Relaxed point defects in MgAl2C2 (P-3m1)

Each is one defect in a periodic cell, named by the atoms that it adds and removes. Nearby atoms may have rearranged, and its site needn't be the most stable one. Unless it was free, the lattice is the bulk crystal's, which may come from another functional.

Si in place of one Al atom (Al35C36Mg18Si, charge -1), relaxed in r2SCAN:
90
Lattice="10.1181 0 0 5.0591 8.7625 0 0 0 11.5696" pbc="T T T"
Mg 3.32 0.024 0.025
Mg 8.24 3.036 -0.001
Mg 10.105 5.797 0.018
C 10.056 1.941 0.726
C 3.318 1.939 1.592
C 6.753 1.954 1.551
C 8.449 4.834 1.572
C 11.782 4.829 1.585
C 5.052 4.866 1.561
C 6.718 7.843 1.585
C 10.113 7.786 1.565
C 13.502 7.794 1.553
Al 1.452 1.147 1.893
Al 8.582 1.062 1.904
Al 10.147 3.647 1.936
Al 5.058 0.975 2.032
Al 6.731 3.914 2.046
Al 8.429 6.822 2.032
Al 11.806 6.816 2.029
Al 3.379 3.892 2.058
Al 5.071 6.802 2.05
Al 3.343 1.913 3.75
Al 6.814 1.945 3.707
Al 8.479 4.843 3.717
Al 11.784 4.853 3.741
Al 13.523 7.841 3.714
Al 6.759 7.854 3.733
Al 5.062 4.871 3.764
Al 10.123 7.791 3.774
Si 10.285 1.974 3.867
C 8.599 1.063 4.083
C 5.106 0.988 4.2
C 3.38 3.892 4.203
C 6.768 3.9 4.194
C 5.08 6.833 4.197
C 8.444 6.813 4.199
C 11.835 6.839 4.199
C 10.135 3.859 4.304
C 1.713 0.97 4.448
Mg 5.091 2.892 5.749
Mg 6.777 5.855 5.744
Mg 0.051 0.028 5.815
Mg 8.5 2.924 5.782
Mg 13.478 5.878 5.756
Mg 3.302 0.023 5.875
Mg 1.705 2.912 5.861
Mg 10.098 5.782 5.852
Mg 11.775 8.752 5.852
C 10.101 1.942 7.15
C 6.736 1.941 7.325
C 5.059 4.864 7.346
C 13.481 7.783 7.319
C 3.348 1.948 7.377
C 11.794 4.849 7.355
C 8.432 4.859 7.359
C 6.733 7.792 7.377
C 10.105 7.787 7.352
Al 5.044 0.982 7.818
Al 8.502 1.016 7.837
Al 3.381 3.9 7.796
Al 6.749 3.892 7.783
Al 5.058 6.812 7.789
Al 8.42 6.813 7.819
Al 11.799 6.807 7.808
Al 1.583 1.031 7.879
Al 10.114 3.785 7.87
Al 3.369 1.939 9.514
Al 6.735 1.934 9.499
Al 5.059 4.867 9.519
Al 8.439 4.876 9.508
Al 11.792 4.883 9.504
Al 6.748 7.796 9.513
Al 13.47 7.787 9.495
Al 10.105 7.787 9.556
C 8.378 0.941 9.916
C 10.123 3.94 9.948
C 1.71 0.966 9.963
C 5.057 0.981 9.997
C 3.378 3.905 10.005
C 6.745 3.897 9.997
C 5.054 6.816 9.998
C 8.423 6.816 10.011
C 11.803 6.819 9.99
Al 10.08 1.941 10.107
Mg 1.843 3.04 11.527
Mg 6.743 5.841 11.54
Mg 6.76 0.011 11.553
Mg 5.062 2.921 11.552
Mg 3.379 5.844 11.556
Mg 5.041 8.552 11.553

Si in place of one Al atom (Al71C72Mg36Si, charge +1), relaxed in r2SCAN:
180
Lattice="10.1181 -5.8417 -5.7848 0 11.6834 -5.7848 10.1181 5.8417 5.7848" pbc="T T T"
Al 10.118 3.889 -9.552
Al 8.424 6.81 -9.576
Al 11.812 6.81 -9.576
Si 10.118 7.79 -7.878
Al 10.119 1.954 -7.813
Al 8.451 4.878 -7.823
Al 11.786 4.878 -7.824
Al 6.764 7.801 -7.824
Al 13.474 7.801 -7.824
C 8.525 6.87 -7.406
C 11.712 6.87 -7.406
C 10.119 9.63 -7.406
C 10.118 -1.945 -7.335
C 8.434 0.979 -7.348
C 11.804 0.979 -7.348
C 6.76 3.919 -7.349
C 10.119 3.901 -7.349
C 13.477 3.919 -7.349
C 5.088 6.817 -7.349
C 15.15 6.817 -7.35
C 3.377 9.736 -7.348
C 6.75 9.734 -7.349
C 13.487 9.734 -7.349
C 16.86 9.736 -7.348
Mg 10.118 0.014 -5.799
Mg 5.055 2.921 -5.78
Mg 8.433 2.927 -5.785
Mg 11.803 2.927 -5.785
Mg 3.372 5.838 -5.781
Mg 6.718 5.826 -5.757
Mg 10.118 5.848 -5.772
Mg 13.518 5.826 -5.757
Mg 5.066 8.761 -5.785
Mg 8.439 8.759 -5.772
Mg 11.797 8.759 -5.772
Mg 15.171 8.761 -5.785
Mg 6.751 11.678 -5.785
Mg 13.486 11.678 -5.785
C 8.431 -0.978 -4.224
C 11.804 -0.978 -4.224
C 6.748 1.944 -4.218
C 10.118 1.944 -4.223
C 13.487 1.944 -4.218
C 5.058 4.867 -4.216
C 8.431 4.869 -4.227
C 11.805 4.869 -4.227
C 15.177 4.867 -4.216
C 3.372 7.791 -4.218
C 6.747 7.786 -4.227
C 10.118 7.788 -4.228
C 13.489 7.786 -4.227
C 16.863 7.791 -4.218
C 1.682 10.71 -4.224
C 5.057 10.71 -4.223
C 8.433 10.708 -4.227
C 11.802 10.708 -4.227
C 15.178 10.709 -4.223
C 18.553 10.71 -4.224
C 10.118 -3.896 -4.139
Al 6.741 -1.945 -3.767
Al 10.118 -1.939 -3.791
Al 13.494 -1.945 -3.767
Al 5.062 0.971 -3.755
Al 8.435 0.967 -3.762
Al 11.801 0.967 -3.762
Al 15.173 0.971 -3.755
Al 3.37 3.892 -3.753
Al 6.747 3.889 -3.751
Al 10.118 3.892 -3.758
Al 13.489 3.889 -3.751
Al 16.866 3.892 -3.752
Al 1.686 6.818 -3.756
Al 5.055 6.819 -3.751
Al 8.431 6.814 -3.752
Al 11.804 6.814 -3.751
Al 15.18 6.819 -3.75
Al 18.549 6.818 -3.756
Al 3.369 9.741 -3.762
Al 6.743 9.736 -3.758
Al 10.118 9.736 -3.751
Al 13.492 9.736 -3.758
Al 16.866 9.741 -3.762
Al 5.052 12.657 -3.762
Al 8.426 12.657 -3.751
Al 11.809 12.657 -3.751
Al 15.183 12.656 -3.762
Al 5.065 -0.976 -2.028
Al 8.431 -0.994 -2.039
Al 11.807 -0.994 -2.039
Al 15.173 -0.976 -2.028
Al 3.377 1.946 -2.029
Al 6.754 1.934 -2.028
Al 10.119 1.941 -2.03
Al 13.483 1.935 -2.028
Al 16.861 1.946 -2.029
Al 1.686 4.873 -2.029
Al 5.063 4.87 -2.026
Al 8.433 4.867 -2.024
Al 11.805 4.867 -2.024
Al 15.175 4.87 -2.026
Al 18.551 4.873 -2.028
Al 3.366 7.803 -2.027
Al 6.745 7.791 -2.025
Al 10.119 7.789 -2.024
Al 13.493 7.791 -2.025
Al 16.872 7.803 -2.027
Al 5.054 10.714 -2.03
Al 8.431 10.711 -2.025
Al 11.806 10.711 -2.025
Al 15.184 10.714 -2.03
Al 6.73 13.631 -2.027
Al 10.119 13.628 -2.026
Al 13.507 13.631 -2.027
C 1.688 0.974 -1.55
C 5.062 0.972 -1.563
C 8.445 0.95 -1.565
C 11.792 0.95 -1.565
C 15.175 0.972 -1.563
C 18.55 0.975 -1.55
C 3.374 3.896 -1.561
C 6.749 3.887 -1.564
C 10.119 3.891 -1.566
C 13.488 3.887 -1.564
C 16.863 3.896 -1.561
C 5.054 6.824 -1.564
C 8.432 6.816 -1.563
C 11.805 6.816 -1.563
C 15.184 6.824 -1.564
C 6.742 9.74 -1.566
C 10.119 9.737 -1.563
C 13.495 9.74 -1.566
C 8.423 12.66 -1.564
C 11.814 12.66 -1.564
C 10.118 15.578 -1.56
Mg 3.384 -0.007 -0.014
Mg 10.118 0.031 0.028
Mg 16.852 -0.007 -0.014
Mg 1.719 2.939 -0.019
Mg 5.073 2.919 -0.005
Mg 8.435 2.923 0.004
Mg 11.802 2.924 0.004
Mg 15.164 2.919 -0.005
Mg 18.518 2.939 -0.019
Mg 6.746 5.842 0.004
Mg 10.118 5.841 0.007
Mg 13.491 5.842 0.004
Mg 3.378 5.854 -0.004
Mg 16.858 5.854 -0.005
Mg 5.063 8.763 0.004
Mg 8.431 8.763 0.007
Mg 11.806 8.763 0.007
Mg 6.747 11.679 0.004
Mg 10.118 11.683 0.003
Mg 8.424 14.593 -0.004
Mg 11.813 14.593 -0.005
Mg 10.118 17.488 -0.019
C 3.369 1.949 1.56
C 6.742 1.944 1.566
C 10.118 1.947 1.569
C 13.494 1.944 1.566
C 16.866 1.949 1.56
C 5.058 4.867 1.564
C 8.429 4.867 1.569
C 11.807 4.867 1.569
C 15.177 4.867 1.564
C 6.743 7.785 1.569
C 10.118 7.788 1.571
C 13.492 7.785 1.569
C 8.433 10.711 1.568
C 11.803 10.711 1.568
C 10.118 13.63 1.563
Al 6.741 3.892 2.029
Al 10.118 3.897 2.033
Al 13.494 3.892 2.029
Al 8.433 6.815 2.032
Al 11.803 6.815 2.032
Al 10.118 9.734 2.031
Al 8.428 4.867 3.756
Al 11.809 4.867 3.756
Al 10.119 7.79 3.766
